Relaxed structures: Cr(110) on LiCl(001) (rock salt structure)

The metal film is strained to fit the substrate, and the learned potential PET-MAD placed it. DFT then relaxed the substrate's upper half and the film's two nearest planes, with the rest of the film rigid.

The substrate's slab alone (24 Cl and 24 Li atoms), relaxed in r2SCAN+rVV10:
48
Lattice="3.592 3.592 0 -10.776 10.776 0 0 0 27.3573" pbc="T T F"
Cl 1.795 1.793 5.5
Cl -1.797 5.385 5.5
Cl 1.795 5.385 5.5
Cl -5.389 8.977 5.5
Cl -1.797 8.977 5.5
Cl -5.389 12.569 5.5
Li -0.002 3.589 5.667
Li 3.59 3.589 5.667
Li -3.594 7.181 5.667
Li -0.002 7.181 5.667
Li -7.186 10.773 5.667
Li -3.594 10.773 5.667
Cl 0 0 8.105
Li -1.796 1.796 8.105
Li 1.796 1.796 8.105
Cl -3.592 3.592 8.105
Cl 0 3.592 8.105
Li -5.388 5.388 8.105
Li -1.796 5.388 8.105
Cl -7.184 7.184 8.105
Cl -3.592 7.184 8.105
Li -8.98 8.98 8.105
Li -5.388 8.98 8.105
Cl -7.184 10.776 8.105
Cl 1.791 1.793 10.638
Cl -1.801 5.385 10.638
Cl 1.791 5.385 10.638
Cl -5.393 8.977 10.638
Cl -1.801 8.977 10.638
Cl -5.393 12.569 10.638
Li -0.006 3.588 10.696
Li 3.586 3.588 10.696
Li -3.598 7.18 10.696
Li -0.006 7.18 10.696
Li -7.19 10.772 10.696
Li -3.598 10.772 10.696
Li 1.793 1.793 13.073
Li -1.799 5.385 13.073
Li 1.793 5.385 13.073
Li -5.391 8.977 13.073
Li -1.799 8.977 13.073
Li -5.391 12.569 13.073
Cl -0.007 3.588 13.239
Cl 3.585 3.588 13.239
Cl -3.599 7.18 13.239
Cl -0.007 7.18 13.239
Cl -7.191 10.772 13.239
Cl -3.599 10.772 13.239

The strained film alone (48 Cr atoms), relaxed in r2SCAN+rVV10:
48
Lattice="3.592 3.592 0 -10.776 10.776 0 0 0 27.3573" pbc="T T F"
Cr -0.954 2.288 15.552
Cr 0.842 4.084 15.552
Cr -2.152 4.682 15.552
Cr -5.145 5.281 15.552
Cr -0.356 6.478 15.552
Cr -3.349 7.077 15.552
Cr -6.342 7.676 15.552
Cr -4.546 9.472 15.552
Cr -7.54 10.071 15.552
Cr -10.533 10.669 15.552
Cr -5.744 11.866 15.552
Cr -8.737 12.465 15.552
Cr 0.542 1.988 17.621
Cr -2.451 2.587 17.62
Cr 2.338 3.784 17.621
Cr -0.655 4.383 17.62
Cr -3.649 4.982 17.621
Cr -1.853 6.778 17.621
Cr -4.846 7.376 17.621
Cr -7.839 7.975 17.621
Cr -3.05 9.173 17.621
Cr -6.043 9.771 17.621
Cr -9.037 10.37 17.621
Cr -7.241 12.166 17.621
Cr -0.955 2.288 19.696
Cr 0.841 4.084 19.696
Cr -2.152 4.682 19.696
Cr -5.146 5.281 19.696
Cr -0.356 6.478 19.696
Cr -3.35 7.077 19.696
Cr -6.343 7.676 19.696
Cr -4.547 9.472 19.696
Cr -7.54 10.07 19.696
Cr -10.533 10.669 19.696
Cr -5.744 11.867 19.696
Cr -8.738 12.465 19.696
Cr 0.542 1.988 21.778
Cr -2.452 2.587 21.778
Cr 2.338 3.785 21.778
Cr -0.656 4.383 21.778
Cr -3.649 4.982 21.778
Cr -1.853 6.778 21.778
Cr -4.846 7.376 21.778
Cr -7.839 7.975 21.778
Cr -3.05 9.172 21.778
Cr -6.044 9.771 21.778
Cr -9.037 10.37 21.778
Cr -7.241 12.166 21.778
